Relaxed structures from a DFT study of an O vacancy holding one H in amorphous In-Ga oxide (In:Ga = 1:5)

They can include metastable forms and reference structures, such as a clean host or a free molecule. Learned potentials proposed many of the starting structures, and made any amorphous part.

A periodic cell (Ga60HIn12O107, charge +1), relaxed in r2SCAN:
180
Lattice="12.9607 0 0 0 12.9607 0 0 0 12.9607" pbc="T T T"
O 4.971 11.794 0.103
O 12.918 2.267 0.235
O 3.302 5.005 0.244
Ga 5.458 0.941 0.263
Ga 11.976 3.878 0.431
O 10.588 9.839 0.53
Ga 4.534 6.332 0.746
O 5.211 2.872 0.946
O 7.859 10.689 0.909
Ga 3.115 12.245 0.896
O 0.567 4.962 0.988
O 10.816 6.784 0.991
Ga 8.618 12.623 1.008
O 7.916 7.336 1.139
O 3.465 7.766 1.123
Ga 9.372 2.937 1.235
Ga 11.578 11.821 1.165
O 7.896 4.026 1.311
O 1.03 7.924 1.349
O 5.562 9.375 1.296
In 12.087 8.576 1.403
O 2.365 2.673 1.522
Ga 6.143 11.185 1.576
O 4.298 0.541 1.704
O 2.626 10.549 1.675
Ga 0.587 1.508 1.827
O 6.89 12.948 1.802
O 5.861 5.662 1.865
O 1.647 12.917 1.932
O 8.96 1.35 1.953
O 10.759 4.038 1.988
O 12.653 10.57 1.992
O 12.013 0.434 2.227
Ga 6.183 3.863 2.23
O 9.948 11.787 2.21
Ga 1.582 4.173 2.274
Ga 4.059 9.504 2.31
In 9.333 9.758 2.339
Ga 3.773 2.114 2.522
Ga 10.334 5.833 2.471
Ga 1.169 11.302 2.731
Ga 2.037 7.335 2.788
Ga 7.3 7.179 2.896
O 2.581 5.534 3.022
O 0.403 2.966 3.099
O 4.978 11.105 3.059
O 10.922 8.521 3.188
Ga 7.528 1.034 3.282
O 7.715 9.031 3.356
O 4.525 3.568 3.495
O 8.796 6.128 3.529
O 6.92 2.787 3.62
O 3.333 8.467 3.6
In 10.769 0.099 3.837
O 11.637 5.778 3.764
O 3.415 1.128 4.104
O 0.791 7.503 4.144
O 5.968 7.164 4.176
Ga 4.572 12.537 4.184
In 11.816 3.672 4.277
O 8.866 0.628 4.447
Ga 3.686 5 4.474
Ga 11.812 7.506 4.53
O 0.812 11.354 4.53
O 6.229 0.309 4.664
O 9.858 3.831 4.998
Ga 7.111 9.43 5.063
O 11.408 1.597 5.209
Ga 6.01 3.066 5.239
O 10.865 11.418 5.199
Ga 9.451 5.581 5.265
Ga 4.082 8.223 5.28
O 2.523 3.911 5.537
Ga 3.086 2.154 5.614
O 5.401 4.843 5.587
O 3.446 6.48 5.617
Ga 12.421 10.514 5.583
O 3.726 11.767 5.576
O 5.379 9.465 5.704
O 7.901 10.962 5.653
Ga 6.62 6.54 5.757
Ga 1.339 7.834 5.905
O 12.492 8.711 5.904
In 9.242 1.982 5.982
O 10.618 6.839 5.951
O 7.861 7.988 5.954
O 12.766 3.745 6.195
Ga 7.045 12.535 6.187
In 1.851 12.179 6.27
O 4.777 2.22 6.391
O 7.989 5.49 6.441
O 2.699 8.955 6.355
O 7.362 2.765 6.537
Ga 9.582 11.463 6.592
O 1.983 1.246 6.713
O 0.637 6.383 6.818
Ga 12.05 2.204 6.877
Ga 1.312 4.635 6.946
O 8.622 0.094 7.004
O 0.25 11.107 7.144
Ga 4.422 5.585 7.18
O 5.546 7.045 7.208
In 4.351 10.583 7.242
O 9.807 9.661 7.271
Ga 8.726 8.235 7.508
O 5.849 12.159 7.588
O 10.389 2.472 7.65
Ga 7.477 4.214 7.669
In 11.744 7.022 7.727
O 12.816 0.995 8.001
O 2.915 5.12 8.05
O 2.659 11.434 8.145
O 10.756 11.732 8.149
Ga 4.982 2.622 8.201
O 5.691 4.36 8.265
Ga 1.56 1.719 8.525
O 0.975 3.58 8.586
O 9.67 7.105 8.623
Ga 1.202 10.399 8.596
O 7.432 9.023 8.659
Ga 5.899 7.893 8.84
O 12.141 8.843 8.825
Ga 10.787 10.028 8.801
O 4.736 9.399 8.942
O 3.343 2.417 8.967
O 8.765 4.302 8.997
Ga 12.051 12.669 9.018
O 1.778 8.799 9.326
Ga 6.066 12.83 9.285
O 6.112 1.718 9.35
Ga 9.985 2.848 9.383
O 12.48 6.114 9.476
Ga 2.745 4.115 9.614
O 6.952 6.509 9.699
Ga 8.714 6.009 9.752
O 4.452 6.957 9.781
O 0.135 11.336 9.885
O 7.688 12.094 9.902
Ga 3.453 8.497 9.986
Ga 7.76 10.241 9.98
O 1.539 0.828 10.113
Ga 12.764 4.401 10.12
O 10.846 0.412 10.214
O 11.591 3.008 10.206
O 8.684 1.904 10.285
O 9.636 10.156 10.324
O 4.602 12.277 10.323
In 0.206 7.954 10.492
Ga 5.532 5.601 10.619
Ga 9.055 0.127 10.723
O 4.211 4.274 10.808
Ga 3.108 0.44 10.876
Ga 7.021 2.469 10.907
O 1.49 4.308 10.996
O 6.433 9.903 11.239
O 6.763 4.224 11.366
O 9.149 5.919 11.544
O 11.326 7.97 11.541
Ga 4.772 10.8 11.486
O 3.583 9.375 11.642
O 1.754 7.11 11.711
Ga 0.713 11.374 11.686
In 11.535 1.317 11.939
O 12.093 5.07 11.919
H 8.595 8.47 11.914
Ga 10.025 9.218 11.877
O 3.972 1.603 12.039
O 6.869 1.119 12.119
O 0.734 9.578 12.094
O 2.404 12.113 12.11
Ga 10.821 6.322 12.168
O 5.786 6.659 12.298
Ga 4.002 3.405 12.498
Ga 1.57 5.444 12.459
O 12.362 12.341 12.546
O 9.585 12.826 12.455
O 10.371 2.915 12.68
In 7.547 5.527 12.921
Ga 2.165 8.588 12.87
In 6.901 8.699 12.884

A periodic cell (Ga60HIn12O107, charge +1), relaxed in HSE06:
180
Lattice="12.9607 0 0 0 12.9607 0 0 0 12.9607" pbc="T T T"
O 4.965 11.803 0.108
Ga 5.437 0.959 0.24
O 12.88 2.244 0.241
O 3.302 4.994 0.217
Ga 11.955 3.864 0.403
O 10.599 9.829 0.552
Ga 4.522 6.33 0.732
O 5.203 2.87 0.907
O 0.559 4.942 0.947
O 7.863 10.693 0.937
Ga 3.106 12.253 0.908
O 10.828 6.809 0.994
Ga 8.621 12.628 1.019
O 7.897 7.326 1.143
O 3.463 7.77 1.101
Ga 9.353 2.944 1.222
Ga 11.6 11.823 1.202
O 7.872 4.016 1.305
O 5.558 9.397 1.294
O 1.031 7.935 1.359
In 12.096 8.581 1.431
O 2.318 2.656 1.56
Ga 6.14 11.205 1.576
O 4.289 0.557 1.681
O 2.632 10.571 1.706
Ga 0.579 1.517 1.836
O 5.835 5.636 1.826
O 6.897 12.951 1.81
O 8.953 1.359 1.946
O 10.738 4.061 1.935
O 1.64 12.925 1.944
O 12.667 10.569 2.016
Ga 6.147 3.852 2.216
O 9.96 11.796 2.217
O 12.025 0.423 2.265
Ga 1.547 4.179 2.263
Ga 4.061 9.518 2.311
In 9.354 9.782 2.351
Ga 3.746 2.104 2.521
Ga 10.365 5.834 2.46
Ga 2.032 7.34 2.794
Ga 1.177 11.316 2.751
Ga 7.366 7.201 2.917
O 2.544 5.533 3.017
O 0.356 2.99 3.09
O 4.98 11.119 3.058
O 10.928 8.53 3.196
Ga 7.533 1.038 3.282
O 4.494 3.577 3.443
O 7.76 9.04 3.378
O 8.84 6.136 3.527
O 6.878 2.772 3.611
O 3.35 8.452 3.583
O 11.653 5.774 3.76
In 10.777 0.105 3.86
O 3.443 1.121 4.111
O 0.787 7.516 4.147
O 6.024 7.148 4.157
Ga 4.595 12.533 4.203
In 11.827 3.685 4.31
O 8.882 0.656 4.439
Ga 3.676 4.984 4.447
Ga 11.811 7.507 4.533
O 0.828 11.363 4.547
O 6.253 0.287 4.675
O 9.874 3.834 4.999
Ga 7.121 9.42 5.077
O 11.409 1.6 5.226
O 10.878 11.426 5.213
Ga 6.035 3.064 5.252
Ga 9.464 5.581 5.262
Ga 4.061 8.222 5.279
O 2.534 3.9 5.536
Ga 3.101 2.147 5.619
O 5.405 4.825 5.559
O 3.477 6.465 5.587
Ga 12.437 10.53 5.596
O 3.743 11.757 5.583
O 5.379 9.442 5.698
O 7.908 10.95 5.67
Ga 6.625 6.537 5.753
Ga 1.309 7.847 5.91
O 12.486 8.726 5.895
In 9.257 1.984 5.983
O 10.642 6.821 5.954
O 7.86 7.987 5.982
O 12.777 3.737 6.202
Ga 7.063 12.524 6.198
O 2.688 8.938 6.345
In 1.877 12.17 6.277
O 4.794 2.212 6.383
O 7.991 5.479 6.415
O 7.387 2.767 6.535
Ga 9.595 11.457 6.602
O 1.996 1.23 6.707
O 0.626 6.387 6.814
Ga 12.049 2.207 6.891
Ga 1.317 4.642 6.942
O 8.643 0.087 6.99
Ga 4.426 5.562 7.142
O 5.548 7.021 7.203
In 4.378 10.585 7.237
O 0.28 11.108 7.15
O 9.789 9.667 7.302
Ga 8.714 8.241 7.539
O 10.386 2.481 7.65
O 5.866 12.152 7.597
Ga 7.484 4.221 7.66
In 11.734 7.013 7.738
O 12.82 1.003 8.009
O 2.918 5.138 8.03
O 2.687 11.421 8.134
Ga 4.99 2.617 8.193
O 5.696 4.345 8.225
O 10.783 11.72 8.155
Ga 1.573 1.725 8.514
O 0.983 3.584 8.574
O 9.654 7.085 8.62
Ga 1.222 10.422 8.612
O 7.426 9.008 8.695
Ga 5.888 7.878 8.83
O 12.12 8.825 8.831
Ga 10.786 10.025 8.818
O 3.344 2.447 8.933
O 4.738 9.39 8.916
O 8.757 4.306 9
Ga 12.057 12.677 9.028
O 6.102 1.707 9.349
O 1.77 8.815 9.337
Ga 6.064 12.821 9.296
Ga 9.979 2.857 9.38
O 12.483 6.115 9.469
Ga 2.736 4.129 9.586
O 6.94 6.488 9.681
Ga 8.701 6.006 9.768
O 4.45 6.979 9.792
O 0.147 11.348 9.894
O 7.685 12.084 9.909
Ga 3.453 8.517 9.973
Ga 7.76 10.232 10.007
O 1.573 0.815 10.08
Ga 12.749 4.405 10.119
O 10.844 0.402 10.227
O 11.583 3.016 10.19
O 8.675 1.902 10.269
O 9.633 10.147 10.339
O 4.605 12.263 10.334
In 0.198 7.951 10.486
Ga 5.526 5.622 10.626
Ga 9.044 0.133 10.719
O 4.205 4.295 10.777
Ga 3.11 0.424 10.883
Ga 7.018 2.47 10.899
O 1.481 4.322 10.97
O 6.438 9.902 11.268
O 6.741 4.217 11.372
O 11.315 7.968 11.527
Ga 4.779 10.795 11.506
O 9.122 5.936 11.563
O 3.574 9.387 11.628
O 1.725 7.105 11.712
Ga 0.707 11.369 11.701
O 12.043 5.061 11.907
H 8.596 8.483 11.938
Ga 10.037 9.224 11.896
In 11.499 1.284 11.966
O 3.965 1.616 12.014
O 6.85 1.12 12.103
O 0.738 9.576 12.094
O 2.387 12.126 12.128
Ga 10.803 6.335 12.176
O 5.784 6.663 12.293
Ga 1.58 5.431 12.442
Ga 4.038 3.421 12.451
O 9.561 12.829 12.45
O 12.346 12.323 12.563
O 10.35 2.883 12.67
In 7.514 5.522 12.935
Ga 2.157 8.571 12.86
In 6.91 8.711 12.914

A periodic cell (Ga60HIn12O107, net moment 1 μB), relaxed in r2SCAN:
180
Lattice="12.9607 0 0 0 12.9607 0 0 0 12.9607" pbc="T T T"
O 4.948 11.813 0.108
Ga 5.42 0.978 0.228
O 12.895 2.291 0.189
O 3.077 4.967 0.279
Ga 11.96 3.897 0.446
O 10.68 9.981 0.571
O 5.254 2.888 0.808
Ga 4.369 6.177 0.881
O 7.92 10.717 0.946
Ga 3.134 12.244 0.862
O 10.808 6.82 0.96
Ga 8.607 12.706 0.962
O 0.493 4.955 1.055
O 3.486 7.772 1.127
O 5.617 9.393 1.189
Ga 11.594 11.839 1.156
Ga 9.351 3.034 1.252
O 7.901 4.203 1.32
O 7.793 7.221 1.255
O 2.442 2.66 1.383
O 1.04 7.928 1.364
In 12.126 8.643 1.37
Ga 6.152 11.185 1.557
O 4.316 0.537 1.713
O 2.667 10.581 1.699
Ga 0.545 1.519 1.767
O 6.889 12.928 1.784
O 1.664 0.009 1.893
O 8.821 1.457 1.871
Ga 6.239 3.805 2.048
O 10.763 4.062 2.033
O 12.683 10.634 2.054
O 11.992 0.488 2.198
Ga 1.686 4.175 2.191
Ga 4.117 9.453 2.239
O 9.944 11.913 2.213
O 5.205 5.318 2.363
In 9.431 9.896 2.413
Ga 10.421 5.892 2.482
Ga 3.51 1.869 2.659
Ga 2.019 7.376 2.835
Ga 1.228 11.354 2.751
O 2.544 5.586 2.989
Ga 7.519 7.298 3.043
O 0.521 2.947 3.067
O 5.042 11.033 3.066
O 10.945 8.541 3.162
Ga 7.475 1.009 3.265
O 7.836 9.124 3.426
O 6.631 2.695 3.501
O 8.927 6.169 3.595
O 3.353 8.507 3.588
O 11.757 5.832 3.73
In 10.806 0.14 3.851
O 3.839 3.275 3.862
Ga 4.125 5.186 4.018
O 3.276 0.834 4.194
In 11.908 3.726 4.229
O 6.079 7.199 4.151
O 0.789 7.623 4.176
Ga 4.596 12.413 4.235
O 8.894 0.756 4.381
Ga 11.824 7.557 4.537
O 0.856 11.458 4.542
O 6.258 0.232 4.66
O 9.946 3.865 5.004
Ga 7.118 9.427 5.12
O 11.48 1.637 5.176
O 10.883 11.439 5.195
Ga 6.061 2.993 5.26
O 5.552 4.781 5.314
Ga 9.472 5.583 5.328
Ga 4.062 8.224 5.285
O 3.589 6.427 5.374
Ga 3.175 2.345 5.512
Ga 12.488 10.614 5.603
O 3.762 11.589 5.598
O 7.919 10.965 5.682
Ga 6.565 6.493 5.781
O 5.398 9.402 5.755
O 10.652 6.857 5.947
O 12.461 8.808 5.913
In 9.335 2.012 5.978
Ga 1.262 7.924 5.955
O 7.83 7.958 5.994
O 12.907 3.771 6.101
O 2.855 4.065 6.204
In 1.963 12.312 6.248
Ga 7.069 12.54 6.22
O 4.854 2.058 6.338
O 2.714 8.886 6.413
O 7.441 2.752 6.49
O 7.989 5.488 6.46
O 2.042 1.381 6.633
Ga 9.604 11.453 6.604
Ga 12.17 2.259 6.832
O 0.59 6.445 6.832
O 8.68 0.114 6.963
Ga 4.159 5.393 6.978
Ga 1.32 4.729 7.079
O 0.363 11.184 7.141
O 5.413 6.866 7.198
O 9.721 9.669 7.339
In 4.384 10.532 7.297
O 10.506 2.492 7.627
Ga 8.668 8.214 7.559
O 5.88 12.127 7.607
Ga 7.41 4.204 7.652
In 11.697 7.015 7.765
O 12.88 0.99 7.932
Ga 4.944 2.539 8.137
O 5.586 4.269 8.062
O 10.823 11.702 8.124
O 2.742 11.513 8.164
O 2.83 5.469 8.313
Ga 1.604 1.793 8.468
O 0.857 3.596 8.566
O 9.636 7.056 8.613
Ga 1.299 10.48 8.605
O 7.355 8.897 8.719
Ga 5.823 7.706 8.832
O 12.096 8.831 8.823
Ga 10.752 10.02 8.839
O 3.311 2.551 8.921
O 8.767 4.237 8.915
O 4.705 9.273 8.922
Ga 12.122 12.673 8.969
O 6.083 1.688 9.329
Ga 9.991 2.825 9.34
Ga 6.07 12.801 9.312
O 1.776 8.852 9.352
O 12.432 6.116 9.509
O 6.899 6.29 9.616
Ga 2.829 4.237 9.677
Ga 8.69 5.92 9.715
O 7.724 12.06 9.823
O 0.163 11.335 9.884
O 1.569 0.83 10.022
O 4.512 6.961 10.035
Ga 3.438 8.45 10.029
Ga 7.703 10.19 9.969
Ga 12.777 4.374 10.074
O 10.892 0.384 10.175
O 8.7 1.843 10.227
O 11.544 3.03 10.26
O 9.581 10.116 10.337
O 4.593 12.249 10.322
In 0.181 8.013 10.484
Ga 9.096 0.068 10.644
Ga 3.087 0.395 10.847
Ga 5.521 5.494 10.767
Ga 7.039 2.421 10.877
O 4.223 4.168 10.923
O 1.483 4.287 10.982
O 6.925 4.183 11.28
O 6.429 10.021 11.272
O 9.304 5.794 11.452
Ga 4.761 10.784 11.517
H 7.649 7.643 11.617
O 11.307 8.06 11.572
O 1.689 7.119 11.709
O 3.53 9.393 11.656
Ga 0.689 11.369 11.699
In 11.48 1.351 11.914
O 12.192 5.117 11.937
Ga 9.936 9.258 11.981
O 6.841 1.057 12.073
O 3.894 1.539 12.055
Ga 10.896 6.37 12.123
O 2.38 12.092 12.092
O 0.696 9.585 12.156
Ga 1.374 5.453 12.435
O 9.593 12.878 12.414
O 5.666 6.196 12.549
O 12.372 12.389 12.544
Ga 3.782 3.325 12.621
O 10.354 2.988 12.704
In 7.674 5.627 12.776
Ga 2.165 8.573 12.871
In 7.175 8.813 12.907

A periodic cell (Ga60HIn12O107, net moment 1 μB), relaxed in HSE06:
180
Lattice="12.9607 0 0 0 12.9607 0 0 0 12.9607" pbc="T T T"
O 4.942 11.828 0.112
Ga 5.394 0.996 0.209
O 12.852 2.267 0.214
O 3.083 4.917 0.265
Ga 11.939 3.884 0.431
O 10.691 9.961 0.591
O 5.234 2.904 0.787
Ga 4.349 6.155 0.883
Ga 3.127 12.246 0.877
O 0.488 4.937 1.034
O 10.819 6.845 0.968
O 7.924 10.712 0.966
Ga 8.619 12.703 0.977
O 3.486 7.76 1.104
Ga 9.328 3.038 1.224
O 5.612 9.411 1.18
Ga 11.625 11.838 1.193
O 7.871 4.193 1.291
O 7.771 7.213 1.25
O 1.044 7.945 1.377
In 12.13 8.638 1.407
O 2.336 2.61 1.486
Ga 6.15 11.199 1.555
O 4.309 0.56 1.694
O 2.673 10.583 1.71
Ga 0.562 1.532 1.793
O 6.904 12.923 1.794
O 8.823 1.462 1.867
O 1.662 12.953 1.911
Ga 6.222 3.8 2.04
O 10.726 4.089 1.977
O 12.698 10.62 2.071
O 12.025 0.465 2.244
Ga 1.631 4.168 2.222
Ga 4.117 9.457 2.231
O 9.961 11.911 2.215
O 5.191 5.31 2.364
In 9.441 9.901 2.412
Ga 10.43 5.89 2.471
Ga 3.499 1.862 2.674
Ga 2.017 7.37 2.838
Ga 1.238 11.348 2.766
O 2.536 5.575 2.969
Ga 7.541 7.3 3.04
O 0.438 2.98 3.096
O 5.036 11.046 3.055
O 10.95 8.552 3.178
Ga 7.481 1.012 3.264
O 7.868 9.119 3.433
O 6.62 2.689 3.491
O 8.944 6.174 3.587
O 3.365 8.489 3.567
O 11.746 5.827 3.734
In 10.811 0.146 3.866
O 3.849 3.265 3.869
Ga 4.115 5.169 4.01
O 6.111 7.199 4.148
O 3.301 0.826 4.204
O 0.788 7.596 4.181
Ga 4.615 12.409 4.244
In 11.897 3.747 4.285
O 8.906 0.772 4.37
Ga 11.823 7.556 4.543
O 0.88 11.443 4.556
O 6.276 0.219 4.665
O 9.947 3.874 5.015
Ga 7.13 9.413 5.12
O 11.461 1.635 5.199
O 10.901 11.452 5.209
Ga 6.06 3 5.252
O 5.549 4.781 5.31
Ga 9.477 5.596 5.321
Ga 4.06 8.22 5.271
O 3.604 6.419 5.353
Ga 3.185 2.333 5.523
Ga 12.502 10.621 5.612
O 3.778 11.586 5.602
O 5.402 9.392 5.738
O 7.928 10.95 5.69
Ga 6.567 6.495 5.777
O 12.473 8.816 5.9
In 9.329 2.011 5.974
O 10.671 6.848 5.955
Ga 1.255 7.917 5.954
O 7.832 7.959 6.015
O 12.888 3.765 6.147
O 2.845 4.058 6.186
Ga 7.081 12.522 6.221
O 4.864 2.064 6.337
In 1.984 12.294 6.251
O 7.991 5.487 6.438
O 2.713 8.868 6.391
O 7.448 2.76 6.471
O 2.048 1.357 6.63
Ga 9.618 11.45 6.608
Ga 12.142 2.246 6.849
O 0.583 6.444 6.835
O 8.691 0.104 6.944
Ga 4.168 5.388 6.953
Ga 1.324 4.731 7.074
O 0.38 11.188 7.147
O 5.417 6.862 7.19
In 4.405 10.531 7.283
O 9.722 9.676 7.356
O 10.479 2.484 7.629
Ga 7.422 4.209 7.633
Ga 8.667 8.226 7.576
O 5.894 12.118 7.609
In 11.697 7.011 7.776
O 12.875 1.008 7.956
O 5.603 4.268 8.037
Ga 4.957 2.546 8.133
O 2.76 11.491 8.148
O 10.838 11.696 8.136
O 2.842 5.475 8.28
Ga 1.618 1.788 8.456
O 0.909 3.611 8.587
O 9.631 7.048 8.607
Ga 1.308 10.493 8.617
O 7.359 8.902 8.738
Ga 5.823 7.713 8.816
O 12.089 8.82 8.832
Ga 10.756 10.018 8.85
O 3.32 2.556 8.895
O 8.761 4.248 8.914
O 4.713 9.28 8.897
Ga 12.123 12.679 8.983
O 6.083 1.681 9.321
Ga 9.984 2.838 9.341
Ga 6.07 12.796 9.312
O 1.776 8.863 9.359
O 12.442 6.117 9.506
Ga 2.787 4.232 9.628
O 6.898 6.303 9.607
Ga 8.684 5.926 9.72
O 7.725 12.06 9.828
O 0.178 11.35 9.892
O 1.599 0.819 9.997
O 4.517 6.991 10.027
Ga 3.45 8.482 10.015
Ga 7.71 10.191 9.988
Ga 12.769 4.38 10.084
O 10.893 0.378 10.194
O 8.696 1.847 10.216
O 11.541 3.038 10.24
O 9.585 10.106 10.347
O 4.598 12.252 10.333
In 0.187 8.006 10.483
Ga 9.089 0.078 10.643
Ga 5.521 5.521 10.74
O 4.22 4.2 10.845
Ga 3.091 0.391 10.854
Ga 7.04 2.428 10.863
O 1.478 4.297 10.977
O 6.911 4.187 11.261
O 6.438 10.042 11.288
O 9.279 5.832 11.465
Ga 4.77 10.791 11.532
H 7.59 7.651 11.63
O 11.312 8.054 11.56
O 3.532 9.406 11.646
O 1.665 7.107 11.726
Ga 0.691 11.368 11.71
In 11.459 1.325 11.938
O 12.156 5.107 11.936
O 3.885 1.571 12.035
Ga 9.961 9.26 11.991
O 6.817 1.083 12.068
Ga 10.886 6.379 12.135
O 0.715 9.584 12.143
O 2.372 12.113 12.109
Ga 1.386 5.431 12.438
O 9.568 12.881 12.41
Ga 3.868 3.373 12.511
O 5.638 6.148 12.546
O 12.358 12.367 12.559
O 10.336 2.959 12.685
In 7.646 5.632 12.77
Ga 2.163 8.56 12.864
In 7.18 8.827 12.923

A periodic cell (Ga60HIn12O107, charge -1), relaxed in r2SCAN:
180
Lattice="12.9607 0 0 0 12.9607 0 0 0 12.9607" pbc="T T T"
O 4.957 11.821 0.104
O 12.858 2.3 0.218
Ga 5.446 0.973 0.275
O 3.007 4.859 0.312
Ga 11.927 3.908 0.455
O 10.694 10.029 0.578
O 5.206 2.874 0.859
Ga 4.289 6.099 0.929
Ga 3.134 12.225 0.862
O 10.797 6.831 0.97
O 7.949 10.858 1.018
Ga 8.614 12.728 0.982
O 0.452 4.969 1.071
O 3.509 7.751 1.099
O 5.695 9.398 1.134
Ga 9.319 3.054 1.23
Ga 11.624 11.825 1.178
O 7.859 4.196 1.269
O 7.722 7.168 1.274
In 12.117 8.647 1.324
O 1.046 7.939 1.36
O 2.317 2.573 1.481
Ga 6.173 11.205 1.54
O 4.289 0.52 1.72
O 2.704 10.534 1.672
O 6.835 0.071 1.754
Ga 0.576 1.523 1.787
O 8.852 1.47 1.895
O 1.658 12.912 1.889
Ga 6.221 3.832 2.049
O 10.715 4.085 2.028
O 12.71 10.604 2.062
O 12.031 0.48 2.221
Ga 1.641 4.163 2.197
Ga 4.184 9.412 2.182
O 9.978 11.943 2.244
O 5.174 5.316 2.421
In 9.449 9.928 2.406
Ga 10.396 5.909 2.488
Ga 3.505 1.859 2.666
Ga 1.261 11.305 2.748
Ga 2.019 7.389 2.831
O 2.529 5.586 2.963
Ga 7.503 7.309 3.045
O 5.073 11.018 3.047
O 0.453 2.979 3.103
O 10.952 8.55 3.152
Ga 7.468 1.042 3.265
O 7.864 9.126 3.422
O 6.64 2.735 3.52
O 8.908 6.177 3.612
O 3.388 8.499 3.551
O 11.733 5.846 3.74
In 10.802 0.171 3.851
O 3.822 3.268 3.869
Ga 4.082 5.17 4.038
O 3.286 0.819 4.201
O 6.074 7.24 4.173
O 0.795 7.626 4.172
Ga 4.609 12.4 4.209
In 11.878 3.75 4.257
O 8.882 0.784 4.393
Ga 11.822 7.576 4.528
O 0.889 11.421 4.541
O 6.265 0.225 4.647
O 9.932 3.886 5.043
Ga 7.136 9.434 5.107
O 11.464 1.65 5.188
O 10.901 11.46 5.201
Ga 6.078 3.03 5.282
O 5.529 4.804 5.334
Ga 9.465 5.611 5.345
Ga 4.088 8.222 5.255
O 3.555 6.434 5.365
Ga 3.182 2.335 5.509
Ga 12.498 10.62 5.603
O 3.786 11.581 5.585
O 5.414 9.412 5.741
O 7.943 10.969 5.67
Ga 6.562 6.518 5.792
Ga 1.281 7.925 5.943
O 12.474 8.812 5.912
In 9.312 2.027 6.002
O 10.651 6.884 5.953
O 7.835 7.978 6.013
O 12.882 3.785 6.139
O 2.847 4.063 6.194
In 1.987 12.296 6.231
Ga 7.075 12.532 6.206
O 4.866 2.06 6.324
O 2.734 8.894 6.383
O 7.437 2.797 6.532
O 7.977 5.51 6.466
O 2.041 1.367 6.616
Ga 9.622 11.467 6.609
Ga 12.163 2.248 6.835
O 0.595 6.453 6.822
O 8.674 0.115 6.967
Ga 4.158 5.399 6.969
Ga 1.319 4.736 7.072
O 0.382 11.184 7.139
O 5.384 6.896 7.181
In 4.394 10.517 7.284
O 9.739 9.69 7.355
O 10.508 2.449 7.641
Ga 8.691 8.231 7.569
O 5.89 12.11 7.595
Ga 7.398 4.266 7.704
In 11.715 7.047 7.763
O 12.894 1.001 7.943
Ga 4.956 2.529 8.124
O 5.56 4.27 8.056
O 10.851 11.725 8.114
O 2.757 11.5 8.152
O 2.832 5.492 8.3
Ga 1.621 1.773 8.456
O 0.911 3.609 8.586
O 9.666 7.076 8.619
Ga 1.31 10.473 8.607
Ga 5.853 7.707 8.822
O 7.389 8.888 8.756
O 12.121 8.856 8.827
O 3.317 2.533 8.884
O 8.827 4.256 8.891
O 4.717 9.26 8.905
Ga 10.774 10.049 8.86
Ga 12.141 12.683 8.982
O 6.086 1.664 9.307
Ga 10.001 2.828 9.345
Ga 6.08 12.777 9.303
O 1.794 8.845 9.36
O 12.442 6.133 9.507
O 6.918 6.206 9.45
Ga 2.769 4.213 9.626
Ga 8.715 5.93 9.712
O 7.739 12.064 9.823
O 0.183 11.341 9.885
O 1.602 0.818 10.015
Ga 3.464 8.449 10.031
Ga 7.763 10.194 9.997
Ga 12.764 4.393 10.086
O 4.582 6.981 10.071
O 10.919 0.383 10.193
O 8.711 1.825 10.202
O 11.556 3.034 10.254
O 9.635 10.177 10.348
O 4.61 12.234 10.324
In 0.179 8.034 10.508
Ga 9.122 0.055 10.642
Ga 5.537 5.456 10.712
Ga 7.05 2.396 10.845
O 4.209 4.152 10.822
Ga 3.118 0.399 10.857
O 1.468 4.295 10.981
O 6.958 4.168 11.164
O 6.455 10.015 11.262
O 9.302 5.832 11.447
Ga 4.798 10.769 11.529
O 11.326 8.101 11.628
O 1.688 7.108 11.726
H 7.128 7.305 11.695
O 3.545 9.393 11.654
Ga 0.699 11.382 11.702
O 12.175 5.131 11.939
In 11.46 1.343 11.953
Ga 9.822 9.224 12.037
O 6.835 1.078 12.074
O 3.921 1.558 12.055
Ga 10.886 6.403 12.127
O 2.392 12.1 12.09
O 0.722 9.595 12.151
Ga 1.343 5.437 12.444
O 9.598 12.937 12.424
Ga 3.895 3.373 12.516
O 5.518 5.782 12.609
O 12.388 12.393 12.56
O 10.33 3.009 12.688
In 7.607 5.652 12.734
In 7.33 8.788 12.844
Ga 2.179 8.575 12.871
